Relaxed point defects in Hg3S2F2 (I213)

Each is one defect in a periodic cell, named by the atoms that it adds and removes. Nearby atoms may have rearranged, and its site needn't be the most stable one. Unless it was free, the lattice is the bulk crystal's, which may come from another functional.

O in place of one F atom (F15Hg24OS16, charge +1), loosely relaxed in r2SCAN+rVV10:
56
Lattice="-8.0903 -8.0903 0 -8.0903 0 -8.0903 0 -8.0903 -8.0903" pbc="T T T"
S -10.44 -9.779 -14.491
Hg -10.659 -12.148 -14.173
S -13.786 -13.832 -13.676
Hg -8.084 -6.059 -13.41
F -8.466 -11.768 -12.452
F -7.691 -8.415 -12.411
Hg -14.115 -10.793 -12.188
Hg -9.889 -9.606 -12.167
F -11.811 -11.722 -11.817
F -4.337 -8.411 -11.783
Hg -12.16 -14.21 -10.648
S -9.779 -14.49 -10.535
S -9.865 -6.434 -10.502
S -6.426 -5.669 -10.351
Hg -9.493 -12.158 -10.076
Hg -9.435 -4.078 -10.145
Hg -6.76 -8.062 -10.034
S -14.483 -10.525 -9.81
S -6.421 -10.468 -9.819
S -9.739 -9.776 -9.776
Hg -12.096 -10.192 -9.476
Hg -4.054 -10.087 -9.546
F -4.363 -7.77 -8.483
F -11.835 -4.421 -8.479
F -11.848 -12.445 -8.416
F -12.499 -7.83 -8.433
O -15.714 -7.964 -8.241
Hg -1.742 -6.835 -8.146
Hg -10.159 -6.733 -8.133
Hg -6.095 -5.335 -7.989
Hg -6.051 -13.448 -7.92
F -8.392 -4.238 -7.808
F -8.447 -12.483 -7.743
F -7.728 -7.745 -7.718
Hg -8.064 -1.904 -7.001
Hg -8.081 -10.149 -6.704
S -5.7 -10.45 -6.46
S -10.442 -9.816 -6.434
S -5.704 -2.35 -6.442
Hg -5.446 -8.075 -6.245
Hg -2.65 -4.112 -6.166
Hg -13.472 -8.091 -6.049
S -2.319 -6.481 -5.819
S -10.459 -6.433 -5.775
S -5.718 -5.763 -5.642
Hg -8.089 -6.182 -5.362
F -8.329 -11.856 -4.34
F -7.786 -8.382 -4.185
Hg -10.105 -9.486 -4.08
Hg -6.147 -2.602 -4.107
F -3.726 -3.716 -3.803
F -5.112 -8.243 -3.387
Hg -4.098 -5.757 -2.604
S -6.485 -5.649 -2.177
Hg -6.571 -8.085 -1.889
S -1.682 -1.716 -1.722

O in place of one F atom (F15Hg24OS16, charge +3), loosely relaxed in r2SCAN+rVV10:
56
Lattice="-8.0903 -8.0903 0 -8.0903 0 -8.0903 0 -8.0903 -8.0903" pbc="T T T"
S -10.478 -9.807 -14.511
Hg -10.858 -12.15 -14.068
S -13.955 -13.76 -13.626
Hg -8.258 -5.964 -13.501
F -7.748 -8.398 -12.616
F -8.428 -11.78 -12.494
F -4.661 -8.454 -12.341
Hg -14.169 -10.798 -12.091
Hg -10.094 -9.469 -12.148
F -11.776 -11.766 -11.804
F -12.532 -8.472 -11.68
Hg -12.031 -14.015 -10.778
S -6.314 -5.726 -10.641
Hg -6.652 -8.09 -10.351
S -9.628 -6.338 -10.409
S -9.702 -14.459 -10.346
Hg -9.361 -12.083 -10.104
Hg -9.41 -3.976 -10.096
S -6.389 -10.419 -9.811
S -9.71 -9.728 -9.783
S -14.455 -10.486 -9.719
Hg -4.03 -10.118 -9.509
Hg -12.096 -10.005 -9.476
F -12.21 -7.716 -8.5
F -4.576 -7.509 -8.37
F -4.039 -4.64 -8.303
F -12.192 -4.356 -8.325
Hg -5.998 -13.536 -8.069
Hg -10.021 -6.683 -8.053
Hg -6.09 -5.629 -8.091
Hg -2.247 -6.58 -8.044
F -8.165 -12.547 -7.777
F -7.562 -7.456 -7.823
F -8.121 -4.529 -7.819
O -14.863 -7.504 -7.706
Hg -8.112 -10.229 -6.726
Hg -8.155 -2.276 -6.656
S -5.748 -10.473 -6.375
S -10.457 -9.772 -6.408
S -5.768 -2.4 -6.449
Hg -13.78 -8.067 -6.029
Hg -5.516 -8.118 -5.88
Hg -2.805 -4.004 -5.948
S -10.547 -6.427 -5.712
S -2.511 -6.39 -5.681
S -5.828 -5.743 -5.558
Hg -8.192 -6.081 -5.341
F -8.49 -11.714 -4.367
F -7.701 -8.434 -4.266
Hg -9.985 -9.493 -4.059
Hg -6.029 -2.824 -4.07
F -3.707 -3.66 -3.652
Hg -3.915 -6.118 -2.615
S -6.287 -5.737 -2.444
Hg -6.616 -8.111 -2.071
S -1.676 -1.613 -1.667

O in place of one F atom (F15Hg24OS16, atomic moments summing to 0.8 μB), loosely relaxed in r2SCAN+rVV10:
56
Lattice="-8.0903 -8.0903 0 -8.0903 0 -8.0903 0 -8.0903 -8.0903" pbc="T T T"
S -10.464 -9.776 -14.477
Hg -10.687 -12.142 -14.138
S -13.786 -13.823 -13.764
Hg -8.085 -5.997 -13.446
F -8.452 -11.763 -12.458
F -7.746 -8.416 -12.468
Hg -14.08 -10.735 -12.14
Hg -9.978 -9.515 -12.147
F -11.811 -11.776 -11.795
F -4.363 -8.43 -11.781
F -12.768 -8.343 -11.681
Hg -12.158 -14.175 -10.65
S -9.783 -14.469 -10.509
S -9.803 -6.412 -10.484
S -6.441 -5.729 -10.406
Hg -9.448 -4.051 -10.151
Hg -9.509 -12.125 -10.082
Hg -6.717 -8.089 -10.04
S -14.502 -10.482 -9.782
S -6.444 -10.466 -9.766
S -9.759 -9.745 -9.768
Hg -12.136 -10.071 -9.493
Hg -4.065 -10.14 -9.497
F -4.345 -7.787 -8.452
F -11.81 -4.42 -8.454
F -11.867 -12.423 -8.444
F -12.442 -7.759 -8.404
Hg -1.753 -6.821 -8.111
Hg -10.145 -6.701 -8.121
Hg -6.044 -13.526 -8.035
O -15.796 -7.929 -8.019
Hg -6.109 -5.349 -8.044
F -8.39 -4.253 -7.795
F -8.437 -12.506 -7.737
F -7.728 -7.745 -7.691
Hg -8.069 -1.938 -6.888
Hg -8.076 -10.154 -6.656
S -5.699 -10.461 -6.423
S -10.445 -9.797 -6.44
S -5.7 -2.374 -6.385
Hg -5.388 -8.085 -6.166
Hg -2.71 -4.084 -6.164
Hg -13.502 -8.101 -6.032
S -10.449 -6.425 -5.754
S -2.341 -6.439 -5.779
S -5.711 -5.742 -5.696
Hg -8.073 -6.165 -5.4
F -8.357 -11.825 -4.384
F -7.798 -8.413 -4.287
Hg -10.177 -9.501 -4.073
Hg -6.148 -2.649 -4.051
F -3.71 -3.732 -3.751
Hg -4.081 -5.973 -2.67
S -6.46 -5.692 -2.3
Hg -6.692 -8.091 -2.029
S -1.702 -1.694 -1.717

O in place of one F atom (F15Hg24OS16, charge +2, atomic moments summing to 0.8 μB), loosely relaxed in r2SCAN+rVV10:
56
Lattice="-8.0903 -8.0903 0 -8.0903 0 -8.0903 0 -8.0903 -8.0903" pbc="T T T"
S -10.466 -9.777 -14.499
Hg -10.688 -12.155 -14.168
S -13.783 -13.8 -13.689
Hg -8.073 -6.048 -13.447
F -8.435 -11.742 -12.495
F -7.699 -8.445 -12.446
Hg -14.142 -10.773 -12.218
Hg -9.909 -9.598 -12.167
F -11.827 -11.791 -11.823
F -4.324 -8.388 -11.822
Hg -12.144 -14.211 -10.725
S -9.754 -14.538 -10.503
S -9.843 -6.456 -10.481
S -6.401 -5.652 -10.356
Hg -9.455 -12.189 -10.088
Hg -6.783 -8.051 -10.061
Hg -9.409 -4.107 -10.125
S -6.403 -10.455 -9.865
S -14.475 -10.576 -9.832
S -9.738 -9.81 -9.786
Hg -4.038 -10.115 -9.589
Hg -12.092 -10.25 -9.508
F -12.529 -7.837 -8.453
F -4.267 -7.701 -8.459
F -11.816 -4.412 -8.483
F -11.762 -12.521 -8.423
O -15.839 -8.01 -8.286
Hg -10.171 -6.764 -8.12
Hg -1.953 -6.78 -8.136
Hg -6.047 -5.354 -7.997
Hg -6.021 -13.394 -7.936
F -8.356 -4.209 -7.757
F -8.434 -12.505 -7.74
F -7.712 -7.749 -7.738
Hg -8.093 -1.954 -6.931
Hg -8.1 -10.17 -6.744
S -5.712 -10.432 -6.486
S -5.718 -2.289 -6.517
S -10.463 -9.821 -6.424
Hg -5.468 -8.067 -6.225
Hg -2.645 -4.108 -6.104
Hg -13.426 -8.052 -6.027
S -2.319 -6.482 -5.772
S -10.445 -6.438 -5.756
S -5.707 -5.749 -5.646
Hg -8.076 -6.16 -5.387
F -8.343 -11.843 -4.369
F -7.754 -8.378 -4.152
Hg -6.139 -2.589 -4.158
Hg -10.05 -9.493 -4.079
F -3.794 -3.713 -3.792
F -5.062 -8.24 -3.369
Hg -4.078 -5.773 -2.607
S -6.467 -5.636 -2.18
Hg -6.571 -8.101 -1.899
S -1.665 -1.749 -1.721
